Relaxed structures from a DFT study of ScCl adsorbed on Al/Sc-terminated Al3Sc(111)

They can include metastable forms and reference structures, such as a clean host or a free molecule. Learned potentials proposed many of the starting structures, and made any amorphous part.

A slab (Al48ClSc17), relaxed in rev-vdW-DF2 with the first 32 atoms held:
66
Lattice="11.5808 0 0 -5.7904 10.0292 0 0 0 25" pbc="T T F"
Sc 0 0 6
Al 2.895 0 6
Sc 5.79 0 6
Al 8.686 0 6
Al -1.448 2.507 6
Al 1.448 2.507 6
Al 4.343 2.507 6
Al 7.238 2.507 6
Sc -2.895 5.015 6
Al 0 5.015 6
Sc 2.895 5.015 6
Al 5.79 5.015 6
Al -4.343 7.522 6
Al -1.448 7.522 6
Al 1.448 7.522 6
Al 4.343 7.522 6
Al 1.448 0.836 8.364
Al 4.343 0.836 8.364
Al 7.238 0.836 8.364
Al 10.133 0.836 8.364
Sc 0 3.343 8.364
Al 2.895 3.343 8.364
Sc 5.79 3.343 8.364
Al 8.686 3.343 8.364
Al -1.448 5.85 8.364
Al 1.448 5.85 8.364
Al 4.343 5.85 8.364
Al 7.238 5.85 8.364
Sc -2.895 8.358 8.364
Al 0 8.358 8.364
Sc 2.895 8.358 8.364
Al 5.79 8.358 8.364
Sc 2.889 1.688 10.694
Sc 8.681 1.673 10.71
Sc 0.009 6.675 10.694
Sc 5.789 6.691 10.736
Al -0.013 1.703 10.769
Al 5.792 1.683 10.804
Al -1.433 4.158 10.764
Al 1.416 4.162 10.766
Al 4.37 4.17 10.765
Al 7.204 4.156 10.781
Al -2.903 6.705 10.755
Al 2.898 6.722 10.77
Al -4.335 9.182 10.756
Al -1.445 9.198 10.754
Al 1.454 9.197 10.802
Al 4.302 9.182 10.786
Al 2.839 0.093 13.052
Sc 2.895 5.018 13.056
Sc 8.681 5.015 13.081
Al -1.386 7.425 13.062
Sc 5.79 10.024 13.089
Al 1.418 2.535 13.237
Al 4.354 2.565 13.186
Al 0 4.966 13.223
Al 1.501 7.514 13.185
Al 7.209 7.508 13.248
Al -1.442 2.519 13.253
Al 7.222 2.509 13.262
Al 5.79 4.986 13.254
Al 4.318 7.537 13.263
Sc -0.068 9.993 13.284
Al 2.881 10.014 13.259
Sc -2.49 8.603 15.255
Cl -0.507 9.762 15.937

A slab (Al48ClSc17), relaxed in rev-vdW-DF2 with the first 32 atoms held:
66
Lattice="11.5808 0 0 -5.7904 10.0292 0 0 0 25" pbc="T T F"
Sc 0 0 6
Al 2.895 0 6
Sc 5.79 0 6
Al 8.686 0 6
Al -1.448 2.507 6
Al 1.448 2.507 6
Al 4.343 2.507 6
Al 7.238 2.507 6
Sc -2.895 5.015 6
Al 0 5.015 6
Sc 2.895 5.015 6
Al 5.79 5.015 6
Al -4.343 7.522 6
Al -1.448 7.522 6
Al 1.448 7.522 6
Al 4.343 7.522 6
Al 1.448 0.836 8.364
Al 4.343 0.836 8.364
Al 7.238 0.836 8.364
Al 10.133 0.836 8.364
Sc 0 3.343 8.364
Al 2.895 3.343 8.364
Sc 5.79 3.343 8.364
Al 8.686 3.343 8.364
Al -1.448 5.85 8.364
Al 1.448 5.85 8.364
Al 4.343 5.85 8.364
Al 7.238 5.85 8.364
Sc -2.895 8.358 8.364
Al 0 8.358 8.364
Sc 2.895 8.358 8.364
Al 5.79 8.358 8.364
Sc 2.886 1.668 10.697
Sc 8.688 1.675 10.722
Sc -0.009 6.681 10.697
Sc 5.794 6.692 10.699
Al 4.343 9.176 10.749
Al 0.006 1.699 10.777
Al 5.775 1.672 10.78
Al -1.426 4.172 10.776
Al 1.412 4.161 10.762
Al 4.372 4.162 10.764
Al 7.218 4.191 10.751
Al -2.896 6.72 10.793
Al 2.891 6.729 10.771
Al -4.32 9.184 10.787
Al -1.458 9.191 10.83
Al 1.434 9.185 10.776
Al 7.11 2.643 13.046
Sc 2.888 5.012 13.045
Al 2.944 9.851 13.036
Sc 11.565 0.008 13.107
Sc 8.685 5.002 13.102
Al 4.305 2.55 13.196
Al -1.367 2.56 13.213
Al -0.001 5.01 13.249
Al 5.761 5.04 13.241
Al 1.457 7.48 13.199
Al 4.356 7.483 13.249
Al -2.897 10.008 13.249
Sc 5.865 0.043 13.3
Al 1.456 2.514 13.251
Al -4.319 7.542 13.255
Al -1.456 7.531 13.26
Sc 8.359 1.468 15.169
Cl 6.382 0.317 15.91

A slab (Al48ClSc17), relaxed in rev-vdW-DF2 with the first 32 atoms held:
66
Lattice="11.5808 0 0 -5.7904 10.0292 0 0 0 25" pbc="T T F"
Sc 0 0 6
Al 2.895 0 6
Sc 5.79 0 6
Al 8.686 0 6
Al -1.448 2.507 6
Al 1.448 2.507 6
Al 4.343 2.507 6
Al 7.238 2.507 6
Sc -2.895 5.015 6
Al 0 5.015 6
Sc 2.895 5.015 6
Al 5.79 5.015 6
Al -4.343 7.522 6
Al -1.448 7.522 6
Al 1.448 7.522 6
Al 4.343 7.522 6
Al 1.448 0.836 8.364
Al 4.343 0.836 8.364
Al 7.238 0.836 8.364
Al 10.133 0.836 8.364
Sc 0 3.343 8.364
Al 2.895 3.343 8.364
Sc 5.79 3.343 8.364
Al 8.686 3.343 8.364
Al -1.448 5.85 8.364
Al 1.448 5.85 8.364
Al 4.343 5.85 8.364
Al 7.238 5.85 8.364
Sc -2.895 8.358 8.364
Al 0 8.358 8.364
Sc 2.895 8.358 8.364
Al 5.79 8.358 8.364
Sc 2.9 1.669 10.717
Sc 8.676 1.671 10.715
Sc -0.004 6.694 10.716
Sc 5.785 6.689 10.711
Al -0.003 1.691 10.755
Al 5.788 1.706 10.77
Al -1.437 4.173 10.757
Al 1.429 4.172 10.755
Al 4.365 4.173 10.773
Al 7.206 4.171 10.78
Al -2.905 6.718 10.78
Al 2.896 6.716 10.775
Al -4.327 9.177 10.773
Al -1.479 9.178 10.77
Al 1.47 9.181 10.766
Al 4.317 9.178 10.775
Sc -0.002 0.023 13.091
Sc 5.787 0.002 13.061
Sc -2.874 5.002 13.098
Sc 2.875 5.005 13.091
Al 1.536 2.456 13.166
Al 4.384 2.53 13.228
Al 7.199 2.517 13.241
Al 10.049 2.463 13.151
Al -0.004 5.108 13.155
Al -1.476 7.55 13.241
Al 1.475 7.553 13.234
Al -2.894 9.982 13.228
Al 2.882 9.989 13.234
Al 5.783 5 13.253
Al -4.334 7.535 13.253
Al 4.332 7.528 13.256
Sc -0.024 3.348 15.352
Cl -0.154 3.364 17.648

A slab (Al48ClSc17), relaxed in rev-vdW-DF2 with the first 32 atoms held:
66
Lattice="11.5808 0 0 -5.7904 10.0292 0 0 0 25" pbc="T T F"
Sc 0 0 6
Al 2.895 0 6
Sc 5.79 0 6
Al 8.686 0 6
Al -1.448 2.507 6
Al 1.448 2.507 6
Al 4.343 2.507 6
Al 7.238 2.507 6
Sc -2.895 5.015 6
Al 0 5.015 6
Sc 2.895 5.015 6
Al 5.79 5.015 6
Al -4.343 7.522 6
Al -1.448 7.522 6
Al 1.448 7.522 6
Al 4.343 7.522 6
Al 1.448 0.836 8.364
Al 4.343 0.836 8.364
Al 7.238 0.836 8.364
Al 10.133 0.836 8.364
Sc 0 3.343 8.364
Al 2.895 3.343 8.364
Sc 5.79 3.343 8.364
Al 8.686 3.343 8.364
Al -1.448 5.85 8.364
Al 1.448 5.85 8.364
Al 4.343 5.85 8.364
Al 7.238 5.85 8.364
Sc -2.895 8.358 8.364
Al 0 8.358 8.364
Sc 2.895 8.358 8.364
Al 5.79 8.358 8.364
Sc 2.888 1.675 10.704
Sc 8.688 1.676 10.703
Sc -0.003 6.682 10.703
Sc 5.788 6.688 10.739
Al -0.004 1.699 10.792
Al 5.787 1.71 10.767
Al -1.434 4.171 10.786
Al 1.422 4.169 10.792
Al 4.35 4.163 10.764
Al 7.223 4.162 10.765
Al -2.888 6.708 10.765
Al 2.882 6.71 10.768
Al -4.326 9.195 10.764
Al -1.483 9.177 10.767
Al 1.472 9.18 10.761
Al 4.316 9.193 10.768
Sc 5.789 0.001 13.048
Al 5.786 4.856 13.13
Sc 2.921 5.03 13.106
Sc 8.653 5.033 13.11
Al -4.208 7.605 13.131
Al 4.208 7.6 13.145
Sc 5.79 9.999 13.106
Al 2.909 0.013 13.243
Al 8.658 0.011 13.235
Al -1.428 2.526 13.248
Al 4.338 2.488 13.243
Al 7.242 2.476 13.247
Al -0.007 4.989 13.248
Al -1.419 7.534 13.247
Al 1.424 7.54 13.235
Al 1.43 2.517 13.259
Sc 5.814 6.67 15.268
Cl 5.881 6.616 17.563
